Relaxed structures: Fm-3m NaF(100) on P212121 GeF2(011)

4 cells of NaF(100) on 1 of GeF2(011), with [001] along [100]; the film is strained by +3.9% and −3.0% in the plane and +0.2% along its normal. The learned potential PET-MAD placed the film on the substrate, for up to three pairs of terminations. DFT then relaxed up to 6 Å on each side of the interface, with the rest of the substrate held and the rest of the film rigid, and the same atoms of each slab alone.

The interface (72 F, 20 Ge and 32 Na atoms), relaxed in r2SCAN+rVV10:
124
Lattice="4.4102 0 0 0 9.4416 0 0 0 51.84" pbc="T T F"
F 0.352 3.98 6.738
Ge 1.313 5.535 6.702
F 1.909 8.499 6.91
F 0.213 1.136 7.234
Ge 3.218 2.316 7.599
F 4.376 6.393 7.626
Ge 1.007 8.966 8.359
F 2.07 5.08 8.511
F 2.417 0.841 8.773
F 4.08 2.845 9.192
F 2.612 7.481 9.486
Ge 3.391 5.87 9.731
Ge 1.103 2.68 10.841
F 0.314 1.006 11.117
F 1.893 5.616 11.279
F 0.178 7.766 11.631
F 4.232 3.471 11.903
Ge 3.283 9.053 11.942
Ge 1.078 6.041 12.941
F 2.027 2.182 12.98
F 2.383 7.328 13.252
F 4.098 0.055 13.598
F 2.517 4.692 13.728
Ge 3.332 3.003 14.019
Ge 1.127 9.347 15.152
F 0.312 7.657 15.442
F 1.893 2.853 15.572
F 0.178 5.021 15.918
F 4.232 0.726 16.191
Ge 3.283 6.309 16.229
Ge 1.078 3.296 17.228
F 2.027 8.879 17.267
F 2.383 4.584 17.539
F 4.098 6.752 17.885
F 2.517 1.948 18.015
Ge 3.332 0.259 18.306
Ge 1.127 6.602 19.439
F 0.312 4.913 19.729
F 1.893 0.109 19.86
F 0.178 2.277 20.205
Ge 3.283 3.565 20.516
F 4.232 7.424 20.478
Ge 1.078 0.552 21.515
F 2.027 6.135 21.554
F 2.364 1.833 21.823
F 4.159 3.949 22.156
F 2.498 8.64 22.297
Ge 3.313 6.977 22.596
Ge 1.069 3.795 23.724
F 0.253 2.216 24.204
F 1.922 6.923 24.267
F 4.182 4.778 24.592
F 0.058 8.836 24.774
Ge 3.157 0.755 25.217
Ge 0.965 7.26 25.846
F 2.303 3.316 26.259
F 2.193 8.532 26.398
F 4.013 1.065 26.758
Ge 3.708 4.295 26.846
F 2.662 5.83 26.825
F 3.168 4.133 28.869
Na 3.205 1.684 28.952
Na 3.102 6.689 29.018
Na 0.96 8.987 29.024
F 0.894 6.515 29.101
F 1.003 1.884 29.19
Na 1.009 4.162 29.179
F 3.166 8.898 29.199
Na 0.979 1.803 31.401
F 3.185 1.863 31.386
F 0.973 4.202 31.393
Na 3.179 4.173 31.416
F 3.147 6.498 31.361
Na 0.942 6.58 31.367
F 0.964 8.906 31.405
Na 3.169 8.918 31.405
F 0.971 1.829 33.69
Na 3.176 1.826 33.678
Na 0.969 4.192 33.684
F 3.174 4.187 33.688
F 0.96 6.548 33.678
Na 3.164 6.546 33.667
Na 0.966 8.906 33.684
F 3.171 8.905 33.688
Na 0.966 1.827 35.971
F 3.171 1.827 35.971
F 0.966 4.187 35.971
Na 3.171 4.187 35.971
Na 0.966 6.548 35.971
F 3.171 6.548 35.971
F 0.966 8.908 35.971
Na 3.171 8.908 35.971
F 0.966 1.827 38.248
Na 3.171 1.827 38.248
Na 0.966 4.187 38.248
F 3.171 4.187 38.248
F 0.966 6.548 38.248
Na 3.171 6.548 38.248
Na 0.966 8.908 38.248
F 3.171 8.908 38.248
Na 0.966 1.827 40.526
F 3.171 1.827 40.526
F 0.966 4.187 40.526
Na 3.171 4.187 40.526
Na 0.966 6.548 40.526
F 3.171 6.548 40.526
F 0.966 8.908 40.526
Na 3.171 8.908 40.526
F 0.973 1.829 42.813
Na 3.176 1.832 42.818
Na 0.971 4.193 42.818
F 3.178 4.189 42.813
F 0.973 6.549 42.813
Na 3.176 6.553 42.818
Na 0.971 8.914 42.818
F 3.178 8.91 42.813
Na 0.966 1.827 45.091
F 3.172 1.826 45.125
F 0.967 4.186 45.125
Na 3.171 4.187 45.091
Na 0.966 6.547 45.091
F 3.172 6.547 45.125
F 0.967 8.907 45.125
Na 3.171 8.908 45.091

The strained slab of Fm-3m NaF(100) alone (32 F and 32 Na atoms), relaxed in r2SCAN+rVV10:
64
Lattice="4.4102 0 0 0 9.4416 0 0 0 30.24" pbc="T T F"
F 0.969 1.828 7.112
Na 3.174 1.827 7.128
Na 0.969 4.188 7.13
F 3.174 4.189 7.114
F 0.97 6.549 7.114
Na 3.175 6.547 7.13
Na 0.969 8.912 7.131
F 3.174 8.91 7.115
Na 0.969 1.829 9.409
F 3.174 1.829 9.412
F 0.969 4.189 9.413
Na 3.175 4.188 9.409
F 3.175 6.55 9.413
Na 0.97 6.552 9.409
F 0.969 8.911 9.414
Na 3.174 8.908 9.411
F 0.97 1.828 11.701
Na 3.176 1.829 11.7
Na 0.969 4.187 11.703
F 3.175 4.187 11.701
F 0.97 6.549 11.702
Na 3.176 6.548 11.703
Na 0.97 8.909 11.702
F 3.175 8.909 11.701
Na 0.972 1.826 13.99
F 3.177 1.826 13.99
F 0.972 4.187 13.99
Na 3.177 4.187 13.99
Na 0.972 6.547 13.99
F 3.177 6.547 13.99
F 0.972 8.907 13.99
Na 3.177 8.907 13.99
F 0.972 1.826 16.267
Na 3.177 1.826 16.267
Na 0.972 4.187 16.267
F 3.177 4.187 16.267
F 0.972 6.547 16.267
Na 3.177 6.547 16.267
Na 0.972 8.907 16.267
F 3.177 8.907 16.267
Na 0.972 1.826 18.544
F 3.177 1.826 18.544
F 0.972 4.187 18.544
Na 3.177 4.187 18.544
Na 0.972 6.547 18.544
F 3.177 6.547 18.544
F 0.972 8.907 18.544
Na 3.177 8.907 18.544
F 0.979 1.828 20.831
Na 3.182 1.832 20.837
Na 0.977 4.192 20.837
F 3.184 4.189 20.831
F 0.979 6.549 20.831
Na 3.182 6.553 20.837
Na 0.977 8.913 20.837
F 3.184 8.909 20.831
Na 0.972 1.826 23.11
F 3.178 1.825 23.144
F 0.973 4.186 23.144
Na 3.177 4.186 23.11
Na 0.972 6.547 23.11
F 3.178 6.546 23.144
F 0.973 8.906 23.144
Na 3.177 8.907 23.11
